Relaxed point defects in SmErO3 (Pnma)

Each is one defect in a periodic cell, named by the atoms that it adds and removes. Nearby atoms may have rearranged, and its site needn't be the most stable one. Unless it was free, the lattice is the bulk crystal's, which may come from another functional.

O in place of one Sm atom (Er16O49Sm15, charge -2, atomic moments summing to 0.9 μB), loosely relaxed in r2SCAN:
80
Lattice="0 0 11.3869 -5.9619 -8.3566 5.6935 5.9619 -8.3566 5.6935" pbc="T T T"
Er -2.949 -4.183 2.872
Sm -0.324 -2.066 2.99
O 1.166 -3.581 3.941
O -1.741 -3.387 4.518
O -0.454 -6.191 4.939
Sm -2.674 -6.423 5.722
Er -0.046 -4.145 5.71
Er 0.001 -8.327 5.765
Er 0.027 -0.104 5.772
Sm 3.325 -6.219 5.893
O 0.418 -2.069 6.549
O -3.988 -8.059 6.551
O 1.795 -4.699 6.792
O 1.659 -7.551 6.906
O 4.472 -7.899 7.121
O -1.238 -7.603 7.429
O -1.04 -4.55 7.625
O -2.635 -10.458 7.731
O 3.383 -10.488 7.81
Sm 0.32 -6.17 8.425
Er 2.935 -8.368 8.519
Er -3.089 -8.301 8.546
Sm -0.406 -10.596 8.634
Sm -0.362 -2.314 8.72
O -3.201 -6.251 9.34
O 2.598 -6.275 9.341
O 1.032 -12.166 9.464
O 1.163 -9.171 9.634
O 1.21 -3.669 9.722
O -4.739 -9.118 9.764
O -1.793 -12.01 10.239
O -1.825 -9.092 10.215
O 4.129 -8.839 10.331
O -1.829 -3.761 10.357
O -0.373 -14.698 10.52
O -0.322 -6.351 10.637
Sm -3.285 -10.588 11.205
Sm 2.628 -10.432 11.326
Er -0.047 -8.445 11.306
Er 0.062 -12.664 11.451
Sm 3.202 -6.471 11.494
Sm -2.598 -6.151 11.478
Er 0.06 -4.252 11.474
O 2.128 -12.95 12.165
O 0.371 -10.538 12.153
O 0.373 -2.172 12.207
O 1.882 -8.016 12.38
O -4.212 -7.524 12.471
O 1.779 -5.054 12.552
O -1.352 -13.181 12.933
O 4.74 -7.537 13.065
O -1.106 -7.92 13.174
O -1.166 -4.934 13.173
O -2.614 -10.422 13.394
O 3.414 -10.44 13.419
Er 2.843 -12.591 14.196
Er -2.905 -12.521 14.233
Er -3.093 -8.369 14.152
Sm 0.347 -6.425 14.207
Er 2.96 -4.23 14.193
Sm -0.365 -10.218 14.298
Er 3.049 -8.382 14.254
O -3.389 -6.286 14.957
O 2.636 -6.288 15.012
O 1.041 -8.623 15.219
O 0.132 -14.2 15.269
O 1.304 -11.504 15.342
O -4.801 -9.122 15.288
O -1.713 -11.679 15.872
O 4.234 -9.216 15.856
O -1.864 -8.805 15.966
O -0.411 -14.588 16.473
Er 0.035 -12.374 16.937
Sm -3.332 -10.292 16.946
Sm 2.77 -10.575 17.019
Er 5.938 -8.348 17.061
O 0.435 -10.366 17.858
O 1.935 -12.936 18.017
O -1.077 -12.905 18.8
Sm 0.321 -14.432 19.769

O in place of one Sm atom (Er16O49Sm15, charge -4, atomic moments summing to 0.9 μB), loosely relaxed in r2SCAN:
80
Lattice="0 0 11.3869 -5.9619 -8.3566 5.6935 5.9619 -8.3566 5.6935" pbc="T T T"
Sm -0.367 -2.244 2.942
O 0.991 -3.861 3.868
O -1.907 -3.748 4.648
O -0.529 -6.376 4.96
Er -0.023 -0.043 5.587
Sm -2.784 -6.002 5.742
Er -5.774 -8.163 5.816
Er -0.01 -4.207 5.803
Sm 3.337 -6.408 5.92
O -3.354 -8.274 6.004
O 0.402 -2.183 6.504
O 1.762 -7.918 6.79
O 1.636 -5.05 6.915
O 4.586 -7.814 7.246
O -4.467 -6.934 7.152
O -1.261 -4.958 7.449
O 3.337 -10.476 7.732
O -1.015 -8.038 7.708
O -2.618 -10.439 7.871
Er -3.158 -8.198 8.442
Sm 0.292 -6.392 8.472
Er 2.901 -4.181 8.498
Er -2.927 -12.517 8.649
Er 3.028 -8.38 8.57
Sm -0.399 -10.263 8.704
Sm -0.44 -1.882 8.668
O 2.545 -6.283 9.333
O -3.117 -6.238 9.465
O 1.147 -11.776 9.632
O -4.729 -9.212 9.643
O 1.169 -8.87 9.738
O 1.163 -3.339 9.661
O 4.227 -9.211 10.203
O -1.803 -3.38 10.244
O -1.772 -11.643 10.265
O -1.876 -8.687 10.411
O -0.408 -14.533 10.51
O -0.306 -6.152 10.695
Sm 2.59 -10.571 11.316
Sm -3.253 -10.207 11.341
Er -0.038 -4.064 11.341
Er -0.066 -12.549 11.396
Er 0.048 -8.267 11.501
Sm 3.296 -6.062 11.46
Sm -2.593 -6.426 11.564
O 0.332 -10.332 12.204
O 0.427 -1.954 12.202
O 1.958 -12.637 12.293
O -4.027 -8.006 12.412
O 1.924 -4.474 12.413
O 1.779 -7.47 12.571
O -1.478 -13.077 12.872
O 4.843 -8.026 13.192
O -1.175 -7.626 13.25
O -1.093 -4.588 13.213
O -2.597 -10.433 13.494
O 3.298 -10.407 13.491
Er 2.925 -8.289 14.239
Sm 0.312 -6.106 14.247
Er 2.892 -12.601 14.299
Sm -0.297 -10.534 14.383
Er -2.962 -8.391 14.396
O -3.407 -6.238 14.963
O -5.02 -8.638 15.122
O 2.566 -6.236 15.08
O 1.148 -8.975 15.367
O 1.24 -11.801 15.48
O -1.63 -9.381 15.82
O -1.862 -12.212 16.034
O 4.119 -8.82 16.006
O -0.458 -14.715 16.692
Sm 2.624 -10.277 16.935
Er 0.06 -12.642 17.108
Sm -3.25 -10.615 17.115
Er -0.142 -8.432 17.115
O 0.345 -10.524 17.93
O 1.807 -13.355 18.203
O -1.194 -13.202 18.914
Sm 0.312 -14.816 19.754
Er 2.865 -12.5 19.881

O in place of one Sm atom (Er16O49Sm15, charge -6, atomic moments summing to 0.6 μB), loosely relaxed in r2SCAN:
80
Lattice="0 0 11.3869 -5.9619 -8.3566 5.6935 5.9619 -8.3566 5.6935" pbc="T T T"
Sm -0.191 -2.113 2.937
O 1.247 -3.604 4.065
O -1.638 -3.16 4.475
O -0.493 -6.171 4.934
Er -0.113 -4.086 5.749
Er -0.061 -8.333 5.778
Er 5.93 -8.334 5.831
Sm -2.789 -6.378 5.782
Sm 3.266 -6.1 5.885
O -3.835 -8.309 6.267
O 0.334 -2.05 6.596
O 1.559 -7.525 6.945
O 1.678 -4.728 6.887
O 4.271 -7.672 7.001
O -1.32 -7.634 7.441
O -4.229 -6.138 7.5
O -1.135 -4.627 7.616
O -2.737 -10.519 7.772
O 3.418 -10.432 7.775
Sm 0.249 -6.212 8.447
Er 2.947 -8.338 8.5
Er -3.364 -8.041 8.478
Sm -0.513 -10.539 8.648
Er 2.976 -12.438 8.72
Sm -0.445 -2.271 8.772
O 0.896 -12.187 9.361
O 2.55 -6.256 9.35
O 1.132 -9.13 9.615
O -2.996 -6.282 9.693
O 1.172 -3.654 9.719
O -4.669 -9.152 9.889
O -1.812 -9.095 10.204
O -1.784 -12.004 10.262
O 4.036 -8.643 10.416
O -1.825 -3.768 10.37
O -0.349 -14.678 10.54
O -0.264 -6.369 10.714
Sm -3.282 -10.529 11.195
Er -0.056 -8.46 11.327
Er -5.927 -8.313 11.435
Er 0.164 -12.694 11.46
Sm 2.675 -10.309 11.462
Sm 3.316 -6.482 11.472
Er 0.048 -4.293 11.458
O 2.355 -12.546 11.73
Sm -2.55 -6.181 11.75
O 0.372 -2.237 12.129
O 0.352 -10.523 12.184
O 1.875 -8.018 12.458
O -4.204 -7.56 12.564
O 1.775 -5.052 12.579
O -1.388 -13.03 12.904
O -1.177 -7.842 13.154
O 4.757 -7.69 13.236
O -1.128 -4.83 13.285
O -2.651 -10.414 13.435
O 3.329 -10.453 13.572
Er 2.744 -12.828 14.156
Er -3.14 -8.415 14.25
Sm 0.331 -6.433 14.214
Er 2.955 -4.252 14.223
Er -2.959 -12.538 14.253
Er 3.031 -8.386 14.348
Sm -0.398 -10.323 14.359
O -3.383 -6.248 14.934
O 2.584 -6.308 15.047
O 0.998 -8.685 15.244
O 1.21 -11.714 15.327
O -4.91 -9.084 15.272
O -1.725 -11.792 15.892
O -1.78 -8.968 15.883
O 4.186 -9.231 15.981
O -0.426 -14.585 16.678
Er 0.003 -12.543 16.981
Sm 2.707 -10.679 17.014
Sm -3.357 -10.381 16.985
O 0.371 -10.371 17.862
O 1.969 -12.872 18.109
O -1.145 -12.947 18.841
Sm 0.312 -14.466 19.78

O in place of one Sm atom (Er16O49Sm15, charge +2, atomic moments summing to 0.9 μB), loosely relaxed in r2SCAN:
80
Lattice="0 0 11.3869 -5.9619 -8.3566 5.6935 5.9619 -8.3566 5.6935" pbc="T T T"
Sm -0.311 -2.201 3.059
O 1.102 -3.776 3.878
O -1.822 -3.687 4.558
O -0.37 -6.301 4.956
Sm 3.083 -6.405 5.617
Er -0.114 -8.425 5.739
Er 0.039 -4.157 5.735
Er 0.009 -0.103 5.734
Sm -2.566 -6.006 5.754
O 0.478 -2.161 6.518
O 1.78 -7.91 6.774
O 1.729 -4.962 6.816
O -4.3 -7.159 7.146
O 4.607 -7.022 7.349
O -1.339 -7.642 7.36
O -1.22 -4.752 7.443
O -2.551 -10.446 7.7
O 3.455 -10.412 7.718
Sm 0.216 -6.26 8.368
Er -3.009 -12.49 8.543
Er -3.032 -8.501 8.524
Er 2.945 -4.291 8.496
Er 2.962 -8.34 8.577
Sm -0.318 -10.52 8.718
Sm -0.333 -2.004 8.653
O -3.382 -6.27 9.199
O 2.428 -6.328 9.339
O 1.07 -12.098 9.543
O 1.237 -9.091 9.634
O 1.171 -3.572 9.606
O -4.691 -9.213 9.754
O 4.268 -9.078 10.2
O -1.78 -8.907 10.224
O -1.804 -3.323 10.188
O -1.82 -11.902 10.32
O -0.367 -14.635 10.457
O -0.477 -6.215 10.557
Sm 2.615 -10.566 11.252
Sm -3.21 -10.359 11.342
Er 0.083 -8.325 11.332
Er -0.051 -16.577 11.44
Er -0.002 -12.696 11.37
Sm 3.161 -6.046 11.412
Er -0.121 -4.109 11.36
Sm -2.578 -6.401 11.641
O 0.332 -10.449 12.067
O 2.043 -12.715 12.183
O 0.392 -1.932 12.276
O -3.992 -7.962 12.442
O 1.869 -7.681 12.418
O 1.823 -4.519 12.373
O -1.365 -13.882 12.983
O -1.202 -4.913 13.078
O -1.096 -7.873 13.176
O 3.343 -10.388 13.417
O -2.482 -10.603 13.485
O 5.133 -8.166 13.488
O 1.325 -14.801 14.108
Er 2.869 -12.396 14.191
Sm -0.238 -10.218 14.25
Er 3.04 -8.316 14.152
Sm 0.321 -6.299 14.203
Er -2.968 -8.432 14.334
O 2.619 -6.228 14.78
O -3.303 -6.31 14.94
O 1.174 -11.655 15.342
O 1.14 -8.725 15.286
O -4.721 -8.983 15.565
O -1.77 -9.238 15.956
O -1.929 -12.289 16.057
O 4.021 -8.696 16.195
Sm -3.369 -10.671 16.915
Er 0.056 -12.489 17.004
Sm 2.612 -10.297 16.974
O -0.494 -14.651 17.149
O 0.392 -10.489 17.933
O 1.884 -13.226 18.057
O -1.115 -13.143 18.843
Sm 0.399 -14.666 19.723
Er 2.961 -12.518 19.83

O in place of one Er atom (Er15O49Sm16, charge +1, atomic moments summing to 1.7 μB), loosely relaxed in r2SCAN:
80
Lattice="0 0 11.3869 -5.9619 -8.3566 5.6935 5.9619 -8.3566 5.6935" pbc="T T T"
Er -2.93 -4.143 2.906
Sm -0.309 -1.984 2.925
O 1.178 -3.437 3.905
O -1.807 -3.308 4.573
O -0.393 -6.17 4.925
Er -0.061 -4.128 5.596
Sm -2.687 -6.47 5.739
Er 0.015 -8.288 5.806
Sm 3.215 -6.104 5.78
O 5.12 -8.559 5.921
O 0.438 -1.964 6.351
O 1.897 -4.494 6.697
O -3.998 -7.94 6.788
O 1.692 -7.453 6.93
O 4.796 -8.021 7.179
O -1.188 -7.542 7.48
O -1.079 -4.504 7.487
O 3.401 -10.42 7.741
O -2.586 -10.447 7.782
Sm 0.326 -6.054 8.439
Er 2.776 -8.424 8.538
Sm -0.158 -2.252 8.511
Sm -0.368 -10.695 8.635
Er -2.852 -8.377 8.607
O 2.58 -6.299 9.312
O -3.361 -6.233 9.304
O -4.944 -8.674 9.429
O 1.068 -3.865 9.52
O 1.049 -12.224 9.555
O 1.212 -9.249 9.693
O -1.842 -12.254 10.315
O -1.745 -9.299 10.284
O 4.079 -8.705 10.311
O -1.904 -3.766 10.412
O -0.588 -14.514 10.45
O -0.445 -6.421 10.592
Sm -3.283 -10.711 11.31
Er -0.039 -8.46 11.337
Sm 2.754 -10.217 11.435
Er -5.868 -8.236 11.364
Sm 3.334 -6.463 11.43
Er 0.055 -4.311 11.425
Er 0.064 -12.543 11.504
Sm -2.681 -6.019 11.452
O 0.502 -10.544 12.244
O 0.466 -2.382 12.28
O 1.974 -8.038 12.444
O -4.129 -7.495 12.445
O 1.792 -13.371 12.53
O 1.755 -5.142 12.509
O -1.193 -13.438 13.111
O 4.822 -7.604 13.112
O -1.213 -4.978 13.144
O -0.971 -8.045 13.262
O -2.527 -10.479 13.405
O 3.49 -10.352 13.662
Sm 0.492 -14.852 14.011
Er -3.024 -8.345 14.141
Er 2.885 -4.193 14.097
Er 2.953 -12.511 14.209
Sm 0.304 -6.403 14.16
Er -2.868 -12.536 14.311
Er 3.077 -8.267 14.286
Sm -0.322 -10.217 14.379
O -3.374 -6.259 14.949
O 2.531 -6.244 15.007
O -4.735 -9.163 15.167
O 1.169 -11.766 15.309
O 1.228 -8.83 15.413
O -1.843 -11.588 15.949
O -1.888 -8.647 16.048
O -0.394 -14.516 16.2
O 3.936 -8.67 16.563
Er -0.143 -12.459 16.948
Sm 2.537 -10.683 17.022
Sm -3.523 -10.009 17.022
O 0.387 -10.359 17.894
O 1.847 -12.852 18.088
O -1.112 -12.976 18.837
Sm 0.396 -14.453 19.744

O in place of one Er atom (Er15O49Sm16, charge -1), loosely relaxed in r2SCAN:
80
Lattice="0 0 11.3869 -5.9619 -8.3566 5.6935 5.9619 -8.3566 5.6935" pbc="T T T"
Sm -0.285 -2.132 2.807
O 0.964 -3.825 3.819
O -1.991 -3.885 4.778
O -0.419 -6.336 4.978
Sm 3.37 -6.55 5.517
Sm -2.654 -6.051 5.74
Er -0.014 -0.105 5.668
Er 0.037 -4.155 5.805
O 0.433 -2.156 6.588
O 1.984 -8.013 6.668
O 1.823 -5.025 6.735
O -4.421 -7.655 6.926
O -1.182 -7.925 7.424
O -1.199 -4.982 7.439
O -2.639 -10.441 7.669
O 3.393 -10.436 7.77
O 5.3 -8.024 7.86
Sm 0.333 -6.443 8.369
Er 2.87 -12.482 8.526
Er 2.901 -4.198 8.46
Sm -0.416 -10.3 8.62
Er -3.036 -8.374 8.577
Er 2.975 -8.411 8.598
Er -2.868 -4.154 8.579
Sm -0.329 -1.753 8.868
O 2.639 -6.293 9.229
O -3.349 -6.279 9.329
O 1.019 -8.708 9.412
O 1.173 -3.44 9.609
O 1.163 -11.661 9.667
O -4.685 -9.221 9.722
O -1.859 -11.692 10.201
O 4.211 -9.194 10.222
O -1.803 -8.849 10.276
O -1.801 -3.358 10.283
O -0.568 -14.283 10.426
O -0.416 -6.223 10.493
Er -0.085 -12.416 11.328
Sm -3.278 -10.285 11.342
Er -0.019 -4.173 11.311
Sm 2.646 -10.52 11.354
Er 0.067 -8.268 11.388
Sm 3.318 -6.136 11.412
Sm -2.643 -6.314 11.53
O 2.107 -7.96 12.102
O 0.375 -10.33 12.177
O 0.483 -2.249 12.18
O -3.964 -7.976 12.317
O 0.086 -15.926 12.359
O 1.828 -12.991 12.457
O 1.727 -4.924 12.488
O -1.091 -7.544 13.083
O -1.259 -4.67 13.088
O -1.066 -12.929 13.238
O 4.963 -8.031 13.278
O 3.382 -10.486 13.467
O -2.543 -10.448 13.474
Er 2.871 -8.395 14.098
Sm 0.405 -14.321 14.247
Er -2.868 -8.332 14.218
Sm 0.222 -5.99 14.221
Sm -0.35 -10.623 14.339
O 2.481 -6.319 14.892
O -3.349 -6.244 14.988
O 1.074 -12.19 15.286
O 1.167 -9.144 15.278
O -4.649 -8.832 15.288
O -1.713 -9.134 15.876
O 3.961 -8.701 15.966
O -1.954 -12.115 16.077
O -0.387 -14.714 16.352
Sm -3.466 -10.392 16.829
Sm 2.701 -10.234 16.99
Er -0.026 -8.425 16.997
Er -0.019 -12.559 17.194
O 0.415 -10.509 17.87
O 1.725 -13.347 18.266
O -1.248 -13.328 18.833
Sm 0.323 -14.807 19.913
Er -3.001 -12.492 19.875

O in place of one Er atom (Er15O49Sm16, charge -3), loosely relaxed in r2SCAN:
80
Lattice="0 0 11.3869 -5.9619 -8.3566 5.6935 5.9619 -8.3566 5.6935" pbc="T T T"
Sm -0.22 -1.793 2.712
Er -2.92 -4.19 2.936
O 1.145 -3.417 3.895
O -1.964 -3.534 4.746
O -0.343 -6.139 4.934
Er -0.047 -4.07 5.624
Sm 3.362 -6.111 5.731
Er 0.122 -8.259 5.768
Sm -2.618 -6.397 5.772
O 0.382 -1.975 6.473
O 1.91 -4.498 6.696
O -3.938 -7.938 6.815
O 1.729 -7.378 6.969
O -1.112 -7.57 7.453
O -1.102 -4.584 7.49
O -2.539 -10.415 7.778
O 4.958 -8.06 7.813
O 3.445 -10.48 7.869
Sm 0.39 -6.043 8.413
Er 2.963 -8.311 8.527
Sm -0.33 -10.609 8.63
Er -2.812 -8.312 8.628
Sm -0.253 -2.172 8.653
O -3.37 -6.249 9.321
O 2.615 -6.232 9.393
O 1.01 -12.211 9.491
O 1.036 -3.855 9.484
O 1.242 -9.196 9.639
O -4.686 -8.886 9.699
O -1.904 -12.099 10.303
O -1.686 -9.238 10.252
O -1.879 -3.903 10.404
O 4.037 -8.677 10.499
O -0.409 -6.419 10.548
O -0.462 -14.56 10.609
Sm -3.323 -10.582 11.234
Er 0.017 -8.424 11.308
Er 0.036 -12.579 11.431
Sm 2.701 -10.249 11.394
Er -5.875 -8.258 11.417
Er 0.108 -4.343 11.41
Sm 3.369 -6.485 11.526
Sm -2.641 -6.081 11.473
O 0.459 -10.528 12.191
O 0.575 -2.435 12.204
O 1.79 -13.335 12.514
O 1.933 -8.016 12.458
O -4.144 -7.502 12.489
O 1.761 -5.163 12.535
O -1.07 -7.937 13.13
O -1.205 -4.974 13.129
O -1.173 -13.297 13.153
O 4.81 -7.662 13.208
O -2.518 -10.435 13.371
O 3.399 -10.43 13.535
Sm 0.398 -14.844 13.955
Er -3.01 -8.316 14.146
Er 2.883 -4.142 14.114
Er 2.941 -12.533 14.201
Sm 0.357 -6.449 14.16
Er -2.896 -12.474 14.284
Sm -0.339 -10.243 14.315
Er 3.043 -8.363 14.385
O -3.381 -6.266 15.004
O 2.599 -6.216 14.974
O -4.644 -9.205 15.173
O 0.958 -8.616 15.152
O 1.212 -11.688 15.335
O -1.791 -11.568 15.938
O 4.306 -9.389 15.965
O -1.853 -8.576 16.053
O -0.355 -14.525 16.225
O 3.34 -8.513 16.681
Er -0.077 -12.466 16.97
Sm -3.464 -9.949 17.031
Sm 2.714 -10.744 17.114
O 0.456 -10.329 17.87
O 1.91 -12.864 18.07
O -1.142 -13.025 18.807
Sm 0.292 -14.504 19.964

O in place of one Er atom (Er15O49Sm16, charge -5), loosely relaxed in r2SCAN:
80
Lattice="0 0 11.3869 -5.9619 -8.3566 5.6935 5.9619 -8.3566 5.6935" pbc="T T T"
Sm -0.077 -1.853 2.685
Er -2.909 -4.234 2.899
O 1.08 -3.591 3.796
O -2.036 -3.829 4.83
O -0.337 -6.216 4.885
Er -0.035 -4.146 5.616
Sm -2.649 -6.382 5.744
Sm 3.341 -6.25 5.721
Er 0.08 -8.255 5.794
O 0.287 -2.014 6.295
O 3.777 -8.291 6.479
O 1.956 -4.443 6.619
O -3.956 -7.987 6.75
O 1.541 -7.277 7.043
O -1.177 -7.582 7.458
O -1.083 -4.613 7.521
O -2.563 -10.438 7.715
O 3.568 -10.494 8.119
Er 3.083 -8.222 8.548
Sm 0.334 -6.097 8.491
Sm -0.241 -2.163 8.532
Er -2.883 -8.331 8.587
Sm -0.327 -10.491 8.675
O 5.319 -8.067 8.736
O -3.399 -6.26 9.285
O 2.674 -6.166 9.388
O 1.003 -3.881 9.465
O 1.142 -11.949 9.593
O 1.191 -9.012 9.577
O -4.46 -9.176 9.814
O -1.817 -11.953 10.201
O -1.669 -9.175 10.215
O -0.493 -14.478 10.41
O -2.045 -3.892 10.498
O -0.488 -6.394 10.622
O 3.794 -8.636 10.703
Sm 2.593 -10.436 11.135
Sm -3.321 -10.58 11.242
Er 0.007 -12.613 11.349
Er 0.003 -8.399 11.344
Sm -2.741 -6.044 11.424
Er 0.023 -4.307 11.378
Sm 3.368 -6.401 11.542
O 0.401 -2.327 12.036
O 0.404 -10.508 12.14
O -4.143 -7.63 12.391
O 1.779 -13.321 12.485
O 1.765 -7.779 12.521
O 1.755 -5.003 12.496
O -1.26 -13.347 13.049
O 4.855 -7.697 13.089
O -1.21 -5.01 13.116
O 3.255 -10.502 13.259
O -0.969 -8.009 13.265
O -2.484 -10.423 13.363
Sm 0.366 -14.528 14.137
Er -2.986 -8.312 14.111
Sm 0.425 -6.391 14.106
Er 2.951 -4.161 14.136
Er -2.938 -12.455 14.246
Er 2.943 -12.452 14.175
Er 3.072 -8.453 14.173
Sm -0.319 -10.245 14.303
O 2.648 -6.294 14.927
O -3.427 -6.302 14.98
O 0.97 -12.018 15.08
O -4.599 -9.258 15.084
O 1.207 -8.829 15.361
O 4.253 -9.532 15.52
O -1.81 -11.567 15.925
O -1.853 -8.622 16.043
O -0.32 -14.439 16.361
Er -0.007 -16.654 16.85
Er -0.019 -12.344 17.024
Sm -3.498 -9.977 16.973
Sm 3.041 -10.257 17.19
O 0.581 -10.314 17.901
O 1.766 -13.033 18.224
O -1.178 -13.074 18.756
Sm 0.302 -14.574 19.751

O in place of one Er atom (Er15O49Sm16, charge +2, atomic moments summing to 2.5 μB), loosely relaxed in r2SCAN:
80
Lattice="0 0 11.3869 -5.9619 -8.3566 5.6935 5.9619 -8.3566 5.6935" pbc="T T T"
Er -2.921 -4.139 2.909
Sm -0.292 -1.971 2.912
O 1.196 -3.422 3.912
O -1.797 -3.301 4.564
O -0.403 -6.179 4.895
Er -0.057 -4.148 5.562
Er 0.03 -8.279 5.788
Sm -2.684 -6.475 5.768
Sm 3.225 -6.105 5.788
O 5.132 -8.56 5.911
O 0.415 -1.978 6.352
O 1.898 -4.486 6.69
O -3.98 -7.987 6.778
O 1.699 -7.459 6.924
O 4.793 -8.003 7.148
O -1.183 -7.55 7.477
O -1.07 -4.477 7.49
O 3.405 -10.416 7.743
O -2.569 -10.444 7.805
Sm 0.325 -6.068 8.44
Er 2.787 -8.416 8.538
Sm -0.246 -2.351 8.451
Sm -0.351 -10.682 8.629
Er -2.851 -8.371 8.631
O 2.572 -6.294 9.318
O -3.376 -6.234 9.29
O -4.944 -8.664 9.438
O 1.046 -3.87 9.504
O 1.063 -12.196 9.558
O 1.208 -9.226 9.687
O -1.853 -12.243 10.34
O -1.761 -9.293 10.302
O 4.069 -8.688 10.322
O -0.581 -14.5 10.44
O -1.917 -3.763 10.393
O -0.452 -6.42 10.588
Sm -3.303 -10.706 11.326
Er -0.04 -8.455 11.332
Sm 2.737 -10.222 11.401
Er -5.876 -8.237 11.377
Sm 3.326 -6.46 11.43
Sm -2.685 -6.008 11.428
Er 0.05 -4.299 11.419
Er 0.071 -12.548 11.495
O 0.467 -10.542 12.244
O 0.502 -2.376 12.265
O 1.971 -8.04 12.435
O 1.776 -13.401 12.536
O -4.129 -7.479 12.464
O 1.766 -5.115 12.508
O -1.197 -13.415 13.119
O 4.832 -7.606 13.137
O -1.211 -4.983 13.14
O -0.959 -8.05 13.271
O -2.638 -10.426 13.488
O 3.467 -10.371 13.635
Sm 0.468 -14.861 14.024
Er -2.94 -8.27 14.136
Sm 0.33 -6.403 14.138
Er 2.904 -4.2 14.12
Er 2.914 -12.52 14.198
Er -2.889 -12.55 14.317
Er 3.073 -8.275 14.275
Sm -0.317 -10.228 14.389
O -3.398 -6.266 14.986
O 2.535 -6.247 15.005
O -4.713 -9.215 15.175
O 1.161 -11.769 15.308
O 1.229 -8.846 15.4
O -1.837 -11.612 15.956
O -1.887 -8.65 16.06
O -0.399 -14.522 16.214
O 3.969 -8.695 16.537
Er -0.127 -12.466 16.952
Sm 2.532 -10.67 17.027
Sm -3.408 -10.084 17.084
O 0.379 -10.351 17.885
O 1.854 -12.847 18.092
O -1.111 -12.948 18.844
Sm 0.391 -14.41 19.722

O in place of one Er atom (Er15O49Sm16, charge -2, atomic moments summing to 0.9 μB), loosely relaxed in r2SCAN:
80
Lattice="0 0 11.3869 -5.9619 -8.3566 5.6935 5.9619 -8.3566 5.6935" pbc="T T T"
Sm -0.298 -1.849 2.779
Er -2.919 -4.197 2.922
O 1.166 -3.41 3.898
O -1.875 -3.407 4.642
O -0.372 -6.143 4.929
Er -0.041 -4.079 5.598
Sm 3.361 -6.065 5.749
Er 0.077 -8.268 5.794
Sm -2.647 -6.435 5.762
O 0.39 -1.961 6.428
O 1.907 -4.478 6.702
O -3.95 -7.944 6.799
O 1.73 -7.392 6.932
O -1.136 -7.539 7.467
O -1.088 -4.526 7.491
O 4.884 -8.077 7.71
O 3.38 -10.483 7.838
O -2.544 -10.415 7.771
Sm 0.378 -6.032 8.415
Er 2.909 -8.334 8.516
Sm -0.34 -10.635 8.639
Er -2.829 -8.334 8.618
Sm -0.22 -2.214 8.579
O -3.374 -6.25 9.299
O 2.589 -6.243 9.366
O 1.037 -12.211 9.524
O 1.049 -3.845 9.513
O -4.775 -8.819 9.605
O 1.23 -9.218 9.676
O -1.9 -12.102 10.323
O -1.708 -9.229 10.271
O -1.897 -3.893 10.41
O 4.04 -8.673 10.456
O -0.464 -14.547 10.627
O -0.408 -6.425 10.562
Sm -3.318 -10.595 11.261
Er 0.004 -8.436 11.327
Sm 2.72 -10.243 11.388
Er -5.869 -8.23 11.397
Sm -2.646 -6.071 11.439
Er 0.088 -4.334 11.432
Er 0.041 -12.559 11.455
Sm 3.358 -6.466 11.474
O 0.486 -10.524 12.229
O 0.524 -2.424 12.245
O -4.087 -7.551 12.438
O 1.811 -13.332 12.499
O 1.959 -8.016 12.453
O 1.77 -5.154 12.538
O -1.2 -5.006 13.14
O -1.172 -13.307 13.155
O -0.993 -7.997 13.218
O 4.82 -7.62 13.174
O -2.515 -10.442 13.391
O 3.423 -10.396 13.582
Sm 0.399 -14.892 13.91
Er -3 -8.328 14.148
Er 2.89 -4.137 14.118
Er 2.93 -12.533 14.208
Sm 0.359 -6.433 14.18
Er -2.883 -12.482 14.294
Sm -0.33 -10.231 14.348
Er 3.059 -8.308 14.302
O -3.385 -6.276 14.99
O 2.607 -6.223 14.988
O -4.677 -9.185 15.154
O 1.202 -11.7 15.346
O 1.076 -8.664 15.255
O -1.811 -11.591 15.962
O 4.34 -9.357 15.978
O -1.86 -8.614 16.062
O -0.378 -14.524 16.203
O 3.562 -8.533 16.781
Er -0.095 -12.485 16.977
Sm -3.512 -9.973 17.028
Sm 2.649 -10.764 17.105
O 0.436 -10.338 17.884
O 1.914 -12.857 18.058
O -1.111 -12.997 18.849
Sm 0.291 -14.504 19.997
